Relaxed surfaces of CaBa4O5 (R-3m)

Miller indices refer to the conventional cell with roughly a = 3.7 Å, c = 47.8 Å. A slab's termination, or an adsorbate's site, needn't be the most stable one. Unless it was free, the lattice is the bulk crystal's, which may come from another functional.

A (01-12) slab (16 Ba, 4 Ca and 20 O atoms), relaxed in r2SCAN+rVV10:
40
Lattice="3.6892 0 0 0 16.0718 0 0 0 28.7342" pbc="T T F"
Ba 0 2.122 8.08
Ba 0 8.92 8.732
O 1.845 0.545 9.022
O 1.845 3.607 9.114
O 1.845 7.238 9.52
O 1.845 10.268 9.878
Ca 0 15.202 10.05
Ba 0 5.382 10.167
O 1.845 13.842 10.721
Ba 0 11.951 11.085
Ba 1.845 2.009 11.258
Ba 1.845 8.501 11.921
O 0 0.184 12.052
O 0 3.526 12.35
O 0 6.73 12.708
Ca 1.845 14.77 12.901
O 0 10.054 13.104
Ba 1.845 5.008 13.599
O 0 13.343 13.646
Ba 0 1.56 14.376
Ba 1.845 11.548 14.358
Ba 0 8.1 15.136
O 1.845 15.836 15.088
O 1.845 3.053 15.63
Ca 0 14.409 15.833
O 1.845 6.378 16.027
O 1.845 9.581 16.384
O 1.845 12.924 16.683
Ba 0 4.607 16.813
Ba 0 11.099 17.476
Ba 1.845 1.156 17.649
O 0 15.338 18.013
Ba 1.845 7.726 18.568
Ca 1.845 13.977 18.684
O 0 2.84 18.856
O 0 5.87 19.214
O 0 9.501 19.62
O 0 12.562 19.712
Ba 1.845 4.188 20.003
Ba 1.845 10.986 20.654

A (0 1 -1 14) slab (20 Ba, 5 Ca and 25 O atoms), relaxed in r2SCAN+rVV10:
50
Lattice="3.6892 0 0 0 21.819 0 0 0 26.0863" pbc="T T F"
Ba 0 0.3 8.031
Ba 0 9.49 8.061
O 1.845 2.016 8.26
Ba 0 4.312 8.513
O 0 6.858 8.461
O 1.845 11.162 8.477
O 0 19.327 8.628
Ca 0 12.973 8.737
O 1.845 14.515 8.771
Ba 0 16.771 8.832
Ba 1.845 7.259 10.152
Ba 1.845 19.824 10.242
O 1.845 4.592 10.391
O 0 0.127 10.541
O 0 9.283 10.625
O 1.845 17.154 10.751
Ba 1.845 1.971 10.946
Ca 1.845 10.858 10.871
O 0 12.533 10.989
Ba 1.845 14.559 11.339
Ba 0 5.091 12.438
Ba 0 17.708 12.755
O 0 2.436 12.874
O 1.845 7.018 12.867
Ca 0 8.719 13.043
O 1.845 19.629 13.043
O 1.845 10.421 13.219
O 0 15.002 13.212
Ba 0 21.55 13.332
Ba 0 12.348 13.649
Ba 1.845 2.88 14.747
O 0 4.906 15.097
Ba 1.845 15.468 15.141
Ca 1.845 6.581 15.216
O 1.845 0.285 15.336
O 0 8.156 15.462
O 0 17.312 15.545
O 1.845 12.847 15.695
Ba 1.845 19.434 15.845
Ba 1.845 10.18 15.934
Ba 0 0.668 17.254
O 1.845 2.924 17.315
Ca 0 4.466 17.349
O 0 19.931 17.459
O 1.845 6.277 17.609
O 0 10.581 17.625
Ba 0 13.127 17.573
O 1.845 15.423 17.826
Ba 0 7.949 18.026
Ba 0 17.139 18.055

A (11-20) slab (24 Ba, 6 Ca and 30 O atoms), relaxed in r2SCAN+rVV10:
60
Lattice="6.3899 0 0 2.13 15.93 0 0 0 25.0231" pbc="T T F"
Ba 2.599 2.932 7.745
Ba 6.099 6.307 7.684
Ba 2.421 9.623 7.684
Ba 5.921 12.998 7.745
O 4.297 4.649 8.19
O 4.26 7.965 8.173
O 4.223 11.281 8.19
O 4.448 1.345 8.325
O 4.071 14.585 8.325
Ca 0 0 8.438
O 1.131 4.643 9.225
O 7.389 11.287 9.225
O 1.065 7.965 9.285
O 1.208 1.364 9.711
Ba 3.057 6.311 9.719
Ba 5.462 9.619 9.719
O 7.312 14.566 9.711
Ca 3.195 0 9.805
Ba 5.525 3.081 9.822
Ba 2.995 12.849 9.822
Ba 2.253 3.022 11.515
Ba 6.307 6.34 11.481
Ba 2.213 9.59 11.481
Ba 6.266 12.908 11.515
O 4.312 1.333 11.734
O 4.208 14.597 11.734
Ca 0 0 11.754
O 4.275 4.702 11.839
O 4.245 11.228 11.839
O 4.26 7.965 11.863
O 1.08 4.702 13.184
O 1.065 7.965 13.16
O 7.44 11.228 13.184
Ca 3.195 0 13.269
O 1.117 1.333 13.289
O 7.403 14.597 13.289
Ba 5.448 3.022 13.508
Ba 3.112 6.34 13.542
Ba 5.408 9.59 13.542
Ba 3.071 12.908 13.508
Ca 0 0 15.218
Ba 2.33 3.081 15.202
Ba 6.19 12.849 15.202
O 4.403 1.364 15.312
Ba 6.252 6.311 15.304
Ba 2.267 9.619 15.304
O 4.117 14.566 15.312
O 4.26 7.965 15.738
O 4.326 4.643 15.798
O 4.194 11.287 15.798
Ca 3.195 0 16.585
O 1.253 1.345 16.699
O 7.266 14.585 16.699
O 1.102 4.649 16.833
O 7.418 11.281 16.833
O 1.065 7.965 16.85
Ba 5.794 2.932 17.278
Ba 2.904 6.307 17.339
Ba 5.616 9.623 17.339
Ba 2.726 12.998 17.278

A (0 1 -1 11) slab (32 Ba, 8 Ca and 40 O atoms), relaxed in r2SCAN+rVV10 with the first 30 atoms held:
80
Lattice="7.3785 0 0 1.8446 19.7738 0 0 0 26.0956" pbc="T T F"
Ba 1.845 17.435 11.205
Ba 5.534 17.435 11.205
O 1.845 10.892 11.681
O 5.534 10.892 11.681
Ba 1.845 0.972 12.318
Ba 5.534 0.972 12.318
O 3.689 6.314 12.28
O 7.378 6.314 12.28
O 3.689 2.948 12.449
O 7.378 2.948 12.449
Ca 1.845 4.631 12.364
Ca 5.534 4.631 12.364
Ba 1.845 8.29 12.411
Ba 5.534 8.29 12.411
O 3.689 18.144 13.048
O 7.378 18.144 13.048
Ba 3.689 11.601 13.524
Ba 7.378 11.601 13.524
O 1.845 13.572 13.651
O 5.534 13.572 13.651
Ba 3.689 15.542 13.779
Ba 7.378 15.542 13.779
O 3.689 8.999 14.255
O 7.378 8.999 14.255
Ca 3.689 2.738 14.938
Ca 7.378 2.738 14.938
O 1.845 4.421 14.854
O 5.534 4.421 14.854
Ba 1.845 18.853 14.892
Ba 5.534 18.853 14.892
O 5.536 1.929 8.261
Ba 3.689 15.279 8.48
Ba 7.379 15.435 8.461
O 1.962 17.149 8.529
O 5.417 17.148 8.53
Ba 3.69 19.099 8.54
Ba 7.38 19.396 8.624
O 3.689 12.808 9.341
O 7.378 12.921 9.255
Ba 3.738 3.009 9.621
Ba 7.327 3.018 9.622
Ba 7.378 10.277 9.747
Ba 3.69 10.26 9.767
O 5.548 8.148 9.866
O 1.828 8.168 9.87
O 1.849 4.861 9.959
Ca 3.673 6.493 9.998
Ca 7.397 6.504 9.995
O 5.529 4.779 10.056
O 0.12 0.209 10.303
O 3.571 0.209 10.302
Ba 1.833 13.438 10.922
Ba 5.546 13.439 10.922
O 3.689 15.555 11.035
O 7.378 15.613 10.952
O 1.845 1.089 15.047
O 5.534 1.112 14.976
Ba 3.688 6.442 14.97
Ba 7.379 6.435 14.966
O 1.735 16.352 15.762
O 5.652 16.351 15.765
O 3.69 11.626 16.124
Ba 1.84 9.524 16.194
Ba 5.538 9.526 16.193
O 7.377 11.519 16.275
Ba 1.893 13.386 16.479
Ba 5.486 13.386 16.479
O 1.841 6.998 16.662
O 5.538 6.997 16.666
Ca 1.847 1.011 17.306
Ca 5.536 1.089 17.287
O 3.683 2.779 17.276
O 7.386 2.781 17.276
Ba 1.845 4.592 17.432
Ba 5.535 4.609 17.427
Ba 3.693 16.855 17.441
O 5.659 19.219 17.428
O 9.104 19.22 17.428
Ba 7.382 17.292 17.558
O 3.689 14.54 17.779

A (0001) slab (8 Ba, 2 Ca and 10 O atoms), relaxed in r2SCAN+rVV10 with the first 10 atoms held:
20
Lattice="3.6892 0 0 0 6.3899 0 0 0 31.73" pbc="T T F"
O 0 2.13 12.89
O 1.845 5.325 12.89
Ba 0 0 14.553
Ba 1.845 3.195 14.553
O 0 2.13 16.216
O 1.845 5.325 16.216
Ba 1.845 1.065 17.88
Ba 0 4.26 17.88
O 0 2.13 19.549
O 1.845 5.325 19.549
Ba 0 0.288 8.201
O 1.845 5.608 9.447
O 0 1.974 9.736
Ba 0 4.204 11.042
Ba 1.845 1.074 11.377
Ca 1.845 3.231 20.755
Ca 0 6.245 20.973
O 0 4.118 21.987
O 1.845 1.303 22.256
Ba 0 2.355 23.488

A (01-12) slab (24 Ba, 6 Ca and 30 O atoms), relaxed in r2SCAN+rVV10 with the first 20 atoms held:
60
Lattice="3.6892 0 0 0 16.0718 0 0 0 35.0677" pbc="T T F"
Ba 1.845 11.57 14.501
Ba 0 8.132 15.115
O 1.845 15.813 15.068
O 1.845 3.045 15.51
O 1.845 6.342 15.95
Ca 0 14.378 15.95
O 1.845 9.639 16.391
Ba 0 4.553 16.786
O 1.845 12.943 16.833
Ba 1.845 1.114 17.4
Ba 0 11.147 17.667
O 0 15.39 18.235
Ba 1.845 7.708 18.282
O 0 2.622 18.676
O 0 5.919 19.117
Ca 1.845 13.955 19.117
O 0 9.215 19.558
Ba 1.845 4.129 19.952
O 0 12.52 20
Ba 0 0.691 20.567
Ba 0 2.055 8.042
Ba 0 8.915 8.75
O 1.845 0.486 9.006
O 1.845 3.558 9.05
O 1.845 7.218 9.511
O 1.845 10.248 9.916
Ba 0 5.355 10.116
Ca 0 15.15 10.062
O 1.845 13.801 10.767
Ba 1.845 1.985 11.2
Ba 0 11.916 11.165
Ba 1.845 8.499 11.935
O 0 0.16 12.039
O 0 3.509 12.27
O 0 6.736 12.693
Ca 1.845 14.737 12.94
O 0 10.041 13.169
Ba 1.845 5.01 13.545
O 0 13.342 13.748
Ba 0 1.558 14.273
Ba 1.845 10.703 20.794
O 1.845 14.99 21.32
Ba 0 7.251 21.522
O 1.845 2.22 21.899
Ca 0 13.596 22.127
O 1.845 5.525 22.375
O 1.845 8.752 22.798
O 1.845 12.101 23.029
Ba 0 3.762 23.132
Ba 1.845 0.345 23.903
Ba 0 10.276 23.868
O 0 14.532 24.3
Ba 1.845 6.906 24.952
Ca 1.845 13.183 25.006
O 0 2.013 25.151
O 0 5.043 25.557
O 0 8.703 26.018
O 0 11.775 26.062
Ba 1.845 3.346 26.317
Ba 1.845 10.206 27.026
